Relaxed structures from a DFT study of SF6 adsorbed on amorphous Si3N4 with 4.3 NH2 and 4.3 NH per nm²

They can include metastable forms and reference structures, such as a clean host or a free molecule. Learned potentials proposed many of the starting structures, and made any amorphous part.

A slab (F6H28N46SSi31), relaxed in r2SCAN+rVV10 with the first 39 atoms held:
112
Lattice="10.7284 0 0 0.5929 10.8538 0 0 0 30" pbc="T T F"
H 2.188 4.547 5
H 5.754 2.33 5.18
H 10.494 4.261 5.169
H 3.997 7.335 5.398
H 6.981 8.052 5.417
H 3.483 2.948 5.589
H 6.258 10.457 5.727
H 5.228 4.859 5.786
Si 1.007 4.577 5.898
H 1.956 8.568 6.009
H 10.335 1.802 6.179
N 3.734 6.919 6.282
Si 5.192 1.868 6.478
N 3.711 2.662 6.536
N 8.811 6.255 6.483
H 2.967 10.382 6.474
N 5.474 0.144 6.553
H 8.732 0.884 6.606
H 11.187 8.916 6.608
N 0.959 6.191 6.706
Si 7.428 7.49 6.714
N 8.138 0.096 6.828
Si 4.791 5.75 6.882
Si 2.231 7.385 6.867
N 10.335 8.554 7.019
N 1.193 3.546 7.276
Si 10.277 6.88 7.401
N 3.258 10.443 7.433
Si 10.619 2.415 7.501
N 6.178 6.616 7.522
Si 6.697 0.455 7.707
N 6.376 2.136 7.84
Si 2.889 3.427 7.774
Si 9.291 9.658 7.783
Si 8.696 4.95 7.914
N 7.897 8.588 7.904
N 9.094 3.269 7.985
N 3.942 4.813 8.137
N 2.371 7.853 8.543
Si 2.263 0.795 8.616
N 0.541 1.138 8.561
Si 3.486 9.26 8.629
Si 7.496 3.029 8.837
N 9.801 5.963 8.786
N 7.274 4.741 8.893
N 3.076 2.262 8.998
N 4.98 8.626 8.999
Si 6.639 8.918 9.04
Si 6.424 6.2 9.216
N 7.103 10.531 9.343
N 9.646 10.523 9.313
Si 3.918 5.096 9.824
N 3.427 10.559 9.807
Si 10.527 0.267 9.896
Si 1.965 7.067 10.102
N 7.036 7.59 10.1
N 5.013 6.283 10.249
N 2.292 5.344 10.271
Si 10.038 5.741 10.446
N 7.787 2.457 10.456
Si 8.427 10.341 10.508
Si 3.653 2.449 10.623
N 4.633 3.792 10.598
Si 4.702 7.944 10.616
N 0.967 9.682 10.61
N 10.524 4.106 10.809
N 11.111 7.052 10.759
N 3.035 7.993 11.142
N 4.741 1.268 11.24
N 10.48 1.354 11.27
Si 9.433 2.772 11.268
Si 4.378 10.705 11.262
Si 1.456 4.257 11.389
Si 10.641 8.575 11.419
N 8.965 8.865 11.365
Si 6.449 1.774 11.54
H 5.084 4.023 11.478
N 8.732 6.025 11.514
Si 7.927 7.513 11.539
N 2.223 2.696 11.584
N 5.261 9.276 11.589
Si 2.147 9.366 11.838
N 7.385 0.389 11.898
Si 1.269 1.397 12.227
H 8.577 5.321 12.227
N 2.944 10.831 12.316
H 5.779 9.123 12.448
H 7.846 10.666 12.717
N 6.193 2.861 12.834
N 9.007 3.205 12.902
N 0.862 8.811 12.875
N 1.542 4.963 12.956
N 7.054 7.658 13.033
H 1.149 5.886 13.076
H 6.913 3.467 13.193
H 6.405 6.912 13.245
H 8.574 2.445 13.416
H 5.379 2.77 13.419
H 9.852 3.449 13.409
H 0.975 8.136 13.617
H 1.308 4.358 13.731
F 4.426 5.885 13.692
N 0.785 1.82 13.837
H 7.65 7.8 13.84
H 10.727 1.275 14.17
H 1.54 1.699 14.502
F 3.872 4.155 14.983
F 5.91 5.048 15.123
S 4.432 5.604 15.236
F 2.971 6.162 15.362
F 5.007 7.049 15.497
F 4.456 5.32 16.786

A slab (F6H28N46SSi31), relaxed in r2SCAN+rVV10 with the first 39 atoms held:
112
Lattice="10.7284 0 0 0.5929 10.8538 0 0 0 30" pbc="T T F"
H 2.188 4.547 5
H 5.754 2.33 5.18
H 10.494 4.261 5.169
H 3.997 7.335 5.398
H 6.981 8.052 5.417
H 3.483 2.948 5.589
H 6.258 10.457 5.727
H 5.228 4.859 5.786
Si 1.007 4.577 5.898
H 1.956 8.568 6.009
H 10.335 1.802 6.179
N 3.734 6.919 6.282
Si 5.192 1.868 6.478
N 3.711 2.662 6.536
N 8.811 6.255 6.483
H 2.967 10.382 6.474
N 5.474 0.144 6.553
H 8.732 0.884 6.606
H 11.187 8.916 6.608
N 0.959 6.191 6.706
Si 7.428 7.49 6.714
N 8.138 0.096 6.828
Si 4.791 5.75 6.882
Si 2.231 7.385 6.867
N 10.335 8.554 7.019
N 1.193 3.546 7.276
Si 10.277 6.88 7.401
N 3.258 10.443 7.433
Si 10.619 2.415 7.501
N 6.178 6.616 7.522
Si 6.697 0.455 7.707
N 6.376 2.136 7.84
Si 2.889 3.427 7.774
Si 9.291 9.658 7.783
Si 8.696 4.95 7.914
N 7.897 8.588 7.904
N 9.094 3.269 7.985
N 3.942 4.813 8.137
N 2.371 7.853 8.543
Si 2.261 0.795 8.616
N 0.539 1.137 8.562
Si 3.486 9.26 8.628
Si 7.496 3.03 8.838
N 9.803 5.96 8.788
N 7.274 4.741 8.892
N 3.076 2.261 8.997
N 4.979 8.624 8.995
Si 6.638 8.917 9.039
Si 6.424 6.199 9.215
N 7.101 10.531 9.344
N 9.645 10.519 9.316
Si 3.917 5.099 9.822
N 3.426 10.558 9.807
Si 10.524 0.268 9.898
Si 1.962 7.07 10.101
N 7.038 7.589 10.097
N 5.013 6.284 10.248
N 2.291 5.348 10.266
N 7.788 2.461 10.458
Si 10.04 5.742 10.451
Si 8.424 10.338 10.51
Si 3.653 2.448 10.621
N 4.631 3.793 10.596
Si 4.699 7.944 10.612
N 0.964 9.683 10.613
N 10.532 4.113 10.834
N 11.109 7.056 10.76
N 3.033 7.994 11.141
N 4.742 1.269 11.238
N 10.48 1.355 11.27
Si 9.435 2.774 11.276
Si 4.379 10.705 11.26
Si 1.471 4.263 11.398
Si 10.636 8.577 11.424
N 8.958 8.864 11.376
Si 6.449 1.775 11.542
H 5.079 4.027 11.476
N 8.728 6.023 11.514
Si 7.92 7.508 11.541
N 2.225 2.695 11.581
N 5.261 9.276 11.581
Si 2.145 9.368 11.838
N 7.385 0.39 11.897
Si 1.27 1.399 12.224
H 8.584 5.322 12.232
N 2.945 10.832 12.316
H 5.789 9.12 12.432
H 7.86 10.674 12.721
N 6.192 2.854 12.842
N 9.002 3.199 12.908
N 0.86 8.815 12.878
N 1.619 4.98 12.956
N 7.03 7.641 13.031
H 1.301 5.933 13.065
H 6.903 3.475 13.193
H 6.373 6.899 13.242
H 8.556 2.441 13.414
H 5.355 2.796 13.399
H 9.849 3.424 13.422
H 0.966 8.147 13.627
H 1.358 4.41 13.748
N 0.783 1.834 13.83
H 7.616 7.789 13.844
H 10.743 1.271 14.177
F 5.868 10.763 14.281
H 1.544 1.753 14.494
F 4.43 9.174 14.889
F 3.452 0.444 15.446
S 5.235 10.287 15.644
F 6.435 9.284 15.85
F 5.458 0.55 16.402
F 4.611 9.819 17.011

A slab (F6H28N46SSi31), relaxed in r2SCAN+rVV10 with the first 39 atoms held:
112
Lattice="10.7284 0 0 0.5929 10.8538 0 0 0 30" pbc="T T F"
H 2.188 4.547 5
H 5.754 2.33 5.18
H 10.494 4.261 5.169
H 3.997 7.335 5.398
H 6.981 8.052 5.417
H 3.483 2.948 5.589
H 6.258 10.457 5.727
H 5.228 4.859 5.786
Si 1.007 4.577 5.898
H 1.956 8.568 6.009
H 10.335 1.802 6.179
N 3.734 6.919 6.282
Si 5.192 1.868 6.478
N 3.711 2.662 6.536
N 8.811 6.255 6.483
H 2.967 10.382 6.474
N 5.474 0.144 6.553
H 8.732 0.884 6.606
H 11.187 8.916 6.608
N 0.959 6.191 6.706
Si 7.428 7.49 6.714
N 8.138 0.096 6.828
Si 4.791 5.75 6.882
Si 2.231 7.385 6.867
N 10.335 8.554 7.019
N 1.193 3.546 7.276
Si 10.277 6.88 7.401
N 3.258 10.443 7.433
Si 10.619 2.415 7.501
N 6.178 6.616 7.522
Si 6.697 0.455 7.707
N 6.376 2.136 7.84
Si 2.889 3.427 7.774
Si 9.291 9.658 7.783
Si 8.696 4.95 7.914
N 7.897 8.588 7.904
N 9.094 3.269 7.985
N 3.942 4.813 8.137
N 2.371 7.853 8.543
Si 2.261 0.795 8.615
N 0.538 1.137 8.561
Si 3.486 9.26 8.627
Si 7.496 3.029 8.838
N 9.803 5.96 8.788
N 7.274 4.741 8.892
N 3.076 2.261 8.997
N 4.979 8.624 8.994
Si 6.638 8.917 9.039
Si 6.424 6.199 9.215
N 7.101 10.531 9.343
N 9.643 10.52 9.316
Si 3.917 5.1 9.822
N 3.426 10.558 9.805
Si 10.523 0.269 9.897
Si 1.962 7.071 10.101
N 7.037 7.589 10.097
N 5.012 6.284 10.248
N 2.291 5.348 10.266
N 7.788 2.46 10.459
Si 10.04 5.743 10.451
Si 8.422 10.339 10.51
Si 3.652 2.45 10.621
N 4.631 3.794 10.597
Si 4.699 7.946 10.611
N 0.963 9.683 10.61
N 10.531 4.114 10.834
N 11.109 7.057 10.76
N 3.034 7.996 11.14
N 4.74 1.27 11.239
N 10.48 1.355 11.27
Si 9.435 2.775 11.276
Si 4.379 10.707 11.258
Si 1.47 4.265 11.398
Si 10.636 8.578 11.423
N 8.957 8.864 11.376
Si 6.447 1.776 11.543
H 5.078 4.029 11.476
N 8.73 6.026 11.516
Si 7.918 7.508 11.541
N 2.224 2.696 11.582
N 5.264 9.28 11.578
Si 2.145 9.369 11.835
N 7.382 0.39 11.899
Si 1.27 1.399 12.224
H 8.58 5.322 12.23
N 2.944 10.833 12.311
H 5.788 9.127 12.433
H 7.849 10.673 12.722
N 6.192 2.854 12.844
N 9.003 3.199 12.909
N 0.86 8.817 12.876
N 1.618 4.984 12.956
N 7.025 7.641 13.029
H 1.3 5.936 13.065
H 6.903 3.476 13.194
H 6.356 6.906 13.229
H 8.558 2.441 13.416
H 5.353 2.8 13.398
H 9.849 3.427 13.423
H 0.969 8.149 13.625
H 1.363 4.414 13.75
N 0.786 1.826 13.833
H 7.607 7.771 13.847
H 10.746 1.264 14.179
F 3.817 8.321 14.322
H 1.549 1.736 14.495
F 5.073 10.112 14.756
F 2.952 10.046 15.439
S 4.208 9.121 15.618
F 5.468 8.19 15.809
F 3.351 8.125 16.49
F 4.606 9.913 16.922

A slab (F6H28N46SSi31), relaxed in r2SCAN+rVV10 with the first 39 atoms held:
112
Lattice="10.7284 0 0 0.5929 10.8538 0 0 0 30" pbc="T T F"
H 2.188 4.547 5
H 5.754 2.33 5.18
H 10.494 4.261 5.169
H 3.997 7.335 5.398
H 6.981 8.052 5.417
H 3.483 2.948 5.589
H 6.258 10.457 5.727
H 5.228 4.859 5.786
Si 1.007 4.577 5.898
H 1.956 8.568 6.009
H 10.335 1.802 6.179
N 3.734 6.919 6.282
Si 5.192 1.868 6.478
N 3.711 2.662 6.536
N 8.811 6.255 6.483
H 2.967 10.382 6.474
N 5.474 0.144 6.553
H 8.732 0.884 6.606
H 11.187 8.916 6.608
N 0.959 6.191 6.706
Si 7.428 7.49 6.714
N 8.138 0.096 6.828
Si 4.791 5.75 6.882
Si 2.231 7.385 6.867
N 10.335 8.554 7.019
N 1.193 3.546 7.276
Si 10.277 6.88 7.401
N 3.258 10.443 7.433
Si 10.619 2.415 7.501
N 6.178 6.616 7.522
Si 6.697 0.455 7.707
N 6.376 2.136 7.84
Si 2.889 3.427 7.774
Si 9.291 9.658 7.783
Si 8.696 4.95 7.914
N 7.897 8.588 7.904
N 9.094 3.269 7.985
N 3.942 4.813 8.137
N 2.371 7.853 8.543
Si 2.261 0.795 8.616
N 0.538 1.137 8.561
Si 3.486 9.26 8.627
Si 7.496 3.029 8.838
N 9.803 5.959 8.788
N 7.274 4.74 8.892
N 3.076 2.261 8.997
N 4.979 8.624 8.995
Si 6.638 8.917 9.039
Si 6.424 6.199 9.215
N 7.101 10.531 9.343
N 9.643 10.52 9.316
Si 3.916 5.099 9.822
N 3.426 10.558 9.806
Si 10.523 0.268 9.897
Si 1.962 7.07 10.1
N 7.038 7.589 10.097
N 5.013 6.284 10.248
N 2.291 5.348 10.266
N 7.788 2.461 10.459
Si 10.04 5.743 10.451
Si 8.422 10.339 10.511
Si 3.652 2.449 10.621
N 4.63 3.794 10.597
Si 4.699 7.945 10.612
N 0.963 9.683 10.611
N 10.531 4.114 10.835
N 11.108 7.057 10.76
N 3.033 7.995 11.14
N 4.74 1.27 11.239
N 10.48 1.355 11.27
Si 9.435 2.775 11.276
Si 4.378 10.706 11.259
Si 1.47 4.264 11.399
Si 10.635 8.578 11.424
N 8.956 8.864 11.377
Si 6.447 1.776 11.542
H 5.077 4.028 11.476
N 8.728 6.024 11.515
Si 7.918 7.508 11.542
N 2.223 2.695 11.582
N 5.264 9.279 11.579
Si 2.144 9.368 11.835
N 7.382 0.391 11.899
Si 1.27 1.397 12.225
H 8.584 5.322 12.233
N 2.944 10.832 12.313
H 5.782 9.124 12.437
H 7.847 10.673 12.721
N 6.191 2.855 12.843
N 9.003 3.198 12.91
N 0.859 8.816 12.876
N 1.621 4.983 12.956
N 7.026 7.637 13.03
H 1.306 5.936 13.066
H 6.903 3.475 13.195
H 6.369 6.894 13.239
H 8.558 2.439 13.415
H 5.354 2.799 13.399
H 9.849 3.426 13.424
H 0.966 8.148 13.625
N 0.786 1.823 13.834
H 1.366 4.414 13.751
H 7.606 7.787 13.846
H 10.741 1.264 14.176
F 3.796 8.219 14.273
H 1.546 1.725 14.497
F 5.042 9.989 14.81
F 2.903 9.902 15.428
S 4.151 8.968 15.608
F 5.404 8.027 15.8
F 3.267 7.942 16.417
F 4.513 9.709 16.953
